Relaxed structures: F-43m AlAs(110) on P-4m2 AlInAs2(112) [zincblende (110)]

2 cells of AlAs(110) on 1 of AlInAs2(112), with [001] along [1-10]; the film is strained by +3.7% and +3.3% in the plane and −1.7% along its normal. The learned potential PET-MAD placed the film on the substrate, for up to three pairs of terminations. DFT then relaxed up to 6 Å on each side of the interface, with the rest of the substrate held and the rest of the film rigid, and the same atoms of each slab alone.

The strained slab of F-43m AlAs(110) alone (18 Al and 18 As atoms), relaxed in r2SCAN+rVV10:
36
Lattice="5.8546 0 0 0 8.3105 0 0 0 30.24" pbc="T T F"
As 1.418 4.144 7.08
As 1.419 8.299 7.08
Al 2.558 2.066 7.732
Al 2.558 6.221 7.732
Al 0.061 4.145 9.137
Al 0.062 8.3 9.137
As 4.494 2.067 9.207
As 4.494 6.223 9.207
Al 2.967 2.069 11.194
As 1.524 4.146 11.168
Al 2.966 6.224 11.194
As 1.524 8.302 11.169
As 4.473 2.067 13.151
Al 0.046 4.145 13.151
As 4.473 6.223 13.151
Al 0.046 8.3 13.151
Al 2.973 2.067 15.121
As 1.546 4.145 15.121
Al 2.973 6.223 15.121
As 1.546 8.3 15.121
As 4.473 2.067 17.09
Al 0.046 4.145 17.09
As 4.473 6.223 17.09
Al 0.046 8.3 17.09
Al 2.962 2.07 19.045
Al 2.962 6.225 19.045
As 1.522 4.147 19.069
As 1.522 8.303 19.069
As 4.487 2.065 21.024
As 4.487 6.22 21.024
Al 0.055 4.142 21.101
Al 0.055 8.297 21.101
Al 2.552 2.067 22.505
Al 2.552 6.223 22.505
As 1.412 4.141 23.151
As 1.412 8.296 23.151
